Relaxed structures from a DFT study of C on O's site next to interstitial H in HfZrO4 (Pc); polar orthorhombic phase, Hf and Zr in alternate (001) planes, at a 3-fold site of O

They can include metastable forms, forms that only their symmetry keeps from distorting, and reference structures, such as a clean host or a free molecule. Many lattices were held, and may come from another functional. Learned potentials proposed many of the starting structures, and made any amorphous part.

A supercell with the defect (1 C, 1 H, 16 Hf, 63 O and 16 Zr atoms, charge +1), relaxed in r2SCAN:
97
Lattice="10.5309 0 -0.0159 -0.0154 5.0511 10.1562 5.2654 -10.1022 -0.008" pbc="T T T"
Hf 5.437 -8.927 -0.005
Hf 10.711 -8.868 0.049
Hf 8.052 -6.226 -0.007
Hf 13.357 -6.218 -0.005
Hf 10.727 -3.865 -0.008
Hf 5.435 -3.842 -0.006
Hf 2.804 -1.171 0.01
Hf 8.081 -1.164 0.004
O 6.679 -5.225 1.248
O 11.955 -5.23 1.24
O 9.31 -4.838 1.235
O 4.059 -4.848 1.259
O 1.412 -0.178 1.263
O 6.692 -0.178 1.275
O 4.045 0.211 1.264
O 9.32 0.191 1.259
O 5.946 -7.931 1.811
O 11.223 -7.934 1.835
O 8.571 -7.203 1.779
O 13.852 -7.214 1.801
O 5.963 -2.894 1.81
O 11.217 -2.881 1.794
O 3.291 -2.157 1.835
O 8.585 -2.16 1.802
Zr 5.101 -6.23 2.532
Zr 10.362 -6.209 2.501
Zr 7.738 -3.858 2.524
Zr 13.009 -3.875 2.532
Zr 5.1 -1.193 2.5
Zr 10.371 -1.181 2.532
Zr 2.467 1.195 2.525
Zr 7.75 1.176 2.55
O 6.509 -5.262 3.811
O 11.746 -5.26 3.808
O 3.855 -4.879 3.817
O 9.129 -4.854 3.792
O 6.513 -0.263 3.798
O 1.223 -0.19 3.814
O 3.838 0.154 3.771
O 9.124 0.189 3.821
O 9.747 -7.253 4.243
O 4.527 -2.227 4.334
O 15.054 -7.255 4.353
O 7.184 -2.887 4.386
O 12.414 -2.894 4.355
O 9.793 -2.183 4.373
O 1.912 2.183 4.385
O 7.132 2.172 4.377
Hf 5.356 1.142 4.941
Hf 8.086 -6.204 5.013
Hf 2.794 -1.2 5.04
Hf 13.316 -6.245 5.055
Hf 5.432 -3.894 5.056
Hf 10.696 -3.876 5.052
Hf 8.048 -1.161 5.075
Hf 10.704 1.165 5.051
O 6.708 -5.296 6.347
O 11.959 -5.227 6.345
O 14.596 -4.893 6.325
O 9.264 -4.843 6.313
O 11.911 -0.247 6.316
O 6.665 -0.053 6.335
O 3.991 0.064 6.266
O 9.332 0.191 6.341
O 5.931 -2.88 6.858
O 11.169 -2.941 6.914
O 3.298 -2.193 6.88
O 8.536 -2.123 6.918
O 0.75 2.176 6.88
C 5.137 2.213 6.869
O 3.663 2.685 6.859
O 8.506 2.861 6.887
Zr 15.629 -6.24 7.601
Zr 7.693 -3.853 7.6
Zr 13.031 -3.85 7.621
Zr 5.091 -1.185 7.597
Zr 10.362 -1.221 7.603
Zr 2.417 1.081 7.609
Zr 10.413 -5.95 7.711
Zr 7.814 1.126 7.659
H 5.158 1.476 7.673
O 6.46 -5.233 8.881
O 14.388 -4.869 8.886
O 9.07 -4.795 8.914
O 6.484 -0.18 8.883
O 11.75 -0.185 8.871
O 3.846 0.198 8.888
O 9.127 0.188 8.885
O 11.796 -5.155 8.961
O 7.14 -2.85 9.429
O 12.426 -2.817 9.438
O 4.524 -2.19 9.418
O 1.906 2.201 9.4
O 7.139 2.226 9.372
O 9.781 2.844 9.415
O 9.799 -2.157 9.461
O 4.558 2.964 9.566

A supercell with the defect (1 C, 1 H, 16 Hf, 63 O and 16 Zr atoms, charge +1), relaxed in HSE06:
97
Lattice="10.5309 0 -0.0159 -0.0154 5.0511 10.1562 5.2654 -10.1022 -0.008" pbc="T T T"
Hf 5.438 -8.923 0.003
Hf 8.054 -6.234 0.005
Hf 13.358 -6.223 0.005
Hf 10.727 -3.859 0.006
Hf 5.438 -3.837 -0.001
Hf 2.806 -1.177 0.019
Hf 8.078 -1.168 0.011
Hf 10.712 -8.862 0.061
O 11.969 -5.218 1.25
O 9.325 -4.852 1.245
O 6.694 -5.213 1.256
O 4.074 -4.859 1.265
O 1.425 -0.165 1.269
O 6.706 -0.165 1.281
O 4.059 0.198 1.271
O 9.332 0.179 1.265
O 5.96 -7.913 1.797
O 11.237 -7.916 1.824
O 8.588 -7.223 1.765
O 13.866 -7.229 1.789
O 5.978 -2.875 1.793
O 11.231 -2.863 1.783
O 3.306 -2.173 1.824
O 8.599 -2.176 1.787
Zr 5.097 -6.233 2.541
Zr 10.36 -6.21 2.514
Zr 7.733 -3.853 2.532
Zr 13.008 -3.871 2.542
Zr 5.099 -1.196 2.51
Zr 10.368 -1.181 2.541
Zr 2.463 1.198 2.533
Zr 7.749 1.177 2.56
O 6.494 -5.249 3.814
O 11.732 -5.247 3.814
O 3.841 -4.89 3.82
O 9.112 -4.865 3.795
O 6.504 -0.254 3.798
O 1.211 -0.178 3.818
O 3.829 0.147 3.775
O 9.112 0.179 3.824
O 9.734 -7.26 4.234
O 15.044 -7.265 4.338
O 12.406 -2.882 4.34
O 4.519 -2.236 4.319
O 7.166 -7.905 4.359
O 12.387 -7.919 4.354
O 7.174 -2.876 4.368
O 9.784 -2.193 4.355
Hf 5.351 1.145 4.944
Hf 8.08 -6.202 5.019
Hf 13.313 -6.25 5.066
Hf 5.43 -3.887 5.067
Hf 10.696 -3.869 5.062
Hf 2.796 -1.203 5.053
Hf 8.047 -1.165 5.081
Hf 10.704 1.171 5.061
O 9.276 -4.851 6.32
O 14.607 -4.906 6.331
O 11.924 -0.234 6.326
O 6.68 -0.038 6.34
O 4.002 0.051 6.271
O 9.345 0.179 6.349
O 6.717 -5.277 6.352
O 11.967 -5.22 6.359
O 5.947 -2.861 6.846
O 11.187 -2.921 6.897
O 3.313 -2.213 6.866
O 8.553 -2.138 6.903
O 0.762 2.192 6.868
C 5.112 2.222 6.859
O 3.661 2.676 6.856
O 8.514 2.84 6.874
Zr 15.627 -6.242 7.609
Zr 7.696 -3.848 7.609
Zr 13.028 -3.847 7.632
Zr 5.088 -1.187 7.605
Zr 10.364 -1.223 7.611
Zr 2.413 1.084 7.624
Zr 10.408 -5.957 7.721
Zr 7.823 1.119 7.671
H 5.156 1.483 7.66
O 6.445 -5.222 8.882
O 14.374 -4.882 8.887
O 9.055 -4.81 8.914
O 6.475 -0.17 8.884
O 11.738 -0.172 8.875
O 3.836 0.186 8.888
O 9.117 0.171 8.892
O 11.781 -5.142 8.965
O 7.133 -2.841 9.415
O 12.419 -2.804 9.423
O 4.516 -2.201 9.402
O 9.792 -2.172 9.443
O 1.899 2.209 9.39
O 7.131 2.237 9.351
O 9.773 2.83 9.398
O 4.549 2.953 9.552

A supercell with the defect (1 C, 1 H, 16 Hf, 63 O and 16 Zr atoms, charge +1), relaxed in PBEsol:
97
Lattice="10.5309 0 -0.0159 -0.0154 5.0511 10.1562 5.2654 -10.1022 -0.008" pbc="T T T"
Hf 5.438 -8.926 -0.007
Hf 10.711 -8.866 0.049
Hf 8.053 -6.226 -0.007
Hf 13.358 -6.218 -0.006
Hf 10.728 -3.864 -0.008
Hf 5.436 -3.841 -0.009
Hf 2.806 -1.172 0.008
Hf 8.083 -1.164 0.004
O 11.955 -5.23 1.248
O 9.309 -4.838 1.242
O 6.678 -5.224 1.256
O 4.059 -4.849 1.266
O 1.412 -0.177 1.269
O 6.692 -0.176 1.282
O 4.044 0.211 1.271
O 9.321 0.191 1.266
O 5.951 -7.926 1.806
O 11.227 -7.929 1.834
O 8.577 -7.207 1.778
O 13.857 -7.218 1.797
O 5.968 -2.888 1.806
O 11.222 -2.877 1.791
O 3.297 -2.162 1.83
O 8.591 -2.163 1.799
Zr 5.098 -6.229 2.53
Zr 10.358 -6.206 2.501
Zr 7.734 -3.857 2.523
Zr 13.007 -3.876 2.53
Zr 5.098 -1.191 2.499
Zr 10.37 -1.179 2.531
Zr 2.464 1.194 2.523
Zr 7.747 1.174 2.549
O 6.507 -5.262 3.813
O 11.743 -5.261 3.812
O 3.853 -4.879 3.82
O 9.126 -4.853 3.794
O 6.513 -0.265 3.8
O 1.222 -0.19 3.817
O 3.837 0.155 3.773
O 9.123 0.19 3.824
O 9.749 -7.247 4.247
O 15.054 -7.252 4.346
O 12.415 -2.897 4.35
O 4.526 -2.223 4.328
O 7.177 -7.92 4.37
O 7.184 -2.89 4.38
O 9.793 -2.181 4.366
O 7.134 2.17 4.37
Hf 5.357 1.144 4.938
Hf 8.083 -6.201 5.012
Hf 2.794 -1.2 5.039
Hf 13.316 -6.245 5.054
Hf 5.432 -3.892 5.055
Hf 10.696 -3.876 5.052
Hf 8.049 -1.161 5.074
Hf 10.705 1.165 5.05
O 14.594 -4.891 6.331
O 9.26 -4.844 6.32
O 11.907 -0.249 6.323
O 6.662 -0.051 6.342
O 3.986 0.068 6.272
O 9.33 0.192 6.348
O 6.704 -5.293 6.352
O 11.958 -5.227 6.353
O 5.936 -2.874 6.855
O 11.173 -2.937 6.91
O 3.303 -2.196 6.876
O 8.541 -2.128 6.914
O 0.759 2.182 6.876
C 5.125 2.212 6.87
O 3.674 2.677 6.866
O 8.514 2.857 6.885
Zr 15.625 -6.238 7.599
Zr 7.69 -3.855 7.599
Zr 13.027 -3.85 7.619
Zr 5.088 -1.181 7.594
Zr 10.357 -1.219 7.601
Zr 2.411 1.077 7.609
Zr 10.411 -5.947 7.713
Zr 7.809 1.126 7.661
H 5.165 1.457 7.68
O 6.459 -5.233 8.883
O 14.386 -4.867 8.888
O 9.068 -4.792 8.919
O 6.483 -0.181 8.887
O 11.747 -0.186 8.874
O 3.845 0.2 8.891
O 9.124 0.188 8.889
O 11.796 -5.155 8.966
O 7.141 -2.853 9.424
O 12.426 -2.818 9.431
O 4.525 -2.186 9.41
O 1.906 2.197 9.397
O 7.142 2.223 9.368
O 9.782 2.846 9.409
O 9.8 -2.154 9.456
O 4.562 2.969 9.559

A supercell with the defect (1 C, 1 H, 16 Hf, 63 O and 16 Zr atoms, charge +1), relaxed in RPBE:
97
Lattice="10.5309 0 -0.0159 -0.0154 5.0511 10.1562 5.2654 -10.1022 -0.008" pbc="T T T"
Hf 10.709 -8.87 0.037
Hf 13.355 -6.218 -0.014
Hf 2.802 -1.171 0.001
Hf 8.082 -1.164 -0.004
O 6.659 -5.238 1.244
O 11.937 -5.243 1.235
O 9.291 -4.824 1.228
O 4.04 -4.836 1.257
O 1.394 -0.192 1.258
O 6.674 -0.191 1.27
O 4.026 0.225 1.26
O 9.304 0.204 1.255
O 5.932 -7.944 1.832
O 8.555 -7.188 1.801
O 13.837 -7.202 1.823
O 5.948 -2.907 1.834
O 11.204 -2.893 1.811
O 8.572 -2.149 1.822
O 11.208 -7.947 1.853
O 3.278 -2.148 1.853
Zr 5.095 -6.226 2.52
Zr 10.356 -6.205 2.487
Zr 7.731 -3.862 2.512
Zr 13.002 -3.881 2.52
Zr 5.094 -1.188 2.49
Zr 10.366 -1.176 2.521
Zr 2.462 1.192 2.513
Zr 7.742 1.17 2.539
O 6.519 -5.277 3.799
O 11.754 -5.276 3.796
O 3.865 -4.863 3.808
O 9.139 -4.836 3.781
O 6.519 -0.276 3.789
O 1.231 -0.204 3.802
O 3.844 0.167 3.761
O 9.132 0.203 3.809
O 9.773 -7.227 4.261
O 15.076 -7.231 4.37
O 7.203 -2.908 4.402
O 12.434 -2.918 4.371
O 4.545 -2.205 4.35
O 9.813 -2.16 4.388
O 7.156 2.15 4.393
O 1.935 2.159 4.403
Hf 5.362 1.148 4.939
Hf 8.087 -6.203 5.002
Hf 13.316 -6.243 5.044
Hf 5.434 -3.895 5.047
Hf 10.695 -3.878 5.043
Hf 2.792 -1.199 5.027
Hf 10.704 1.164 5.041
Hf 8.048 -1.16 5.066
O 6.695 -5.312 6.344
O 11.948 -5.236 6.337
O 14.582 -4.878 6.322
O 9.248 -4.837 6.311
O 11.892 -0.263 6.31
O 6.647 -0.072 6.333
O 3.973 0.081 6.265
O 9.314 0.208 6.336
O 11.155 -2.954 6.936
O 5.919 -2.893 6.878
O 3.286 -2.176 6.901
O 8.524 -2.113 6.936
O 0.746 2.169 6.896
C 5.155 2.201 6.888
O 3.68 2.682 6.884
O 8.495 2.876 6.91
Zr 15.623 -6.236 7.589
Zr 7.692 -3.858 7.589
Zr 13.029 -3.852 7.608
Zr 5.087 -1.181 7.585
Zr 10.353 -1.216 7.591
Zr 2.413 1.071 7.594
Zr 7.796 1.131 7.643
Zr 10.417 -5.947 7.698
H 5.174 1.453 7.69
O 6.473 -5.249 8.871
O 11.81 -5.171 8.95
O 14.399 -4.852 8.875
O 9.082 -4.78 8.906
O 6.488 -0.194 8.874
O 11.758 -0.204 8.86
O 3.852 0.211 8.881
O 9.131 0.208 8.871
O 7.16 -2.872 9.444
O 4.544 -2.167 9.433
O 1.925 2.18 9.409
O 7.156 2.203 9.389
O 9.801 2.868 9.43
O 12.445 -2.842 9.453
O 9.817 -2.132 9.477
O 4.58 2.986 9.581
Hf 5.421 -3.877 10.141
Hf 8.035 -1.17 10.137
Hf 5.415 1.208 10.143
Hf 10.711 1.186 10.136
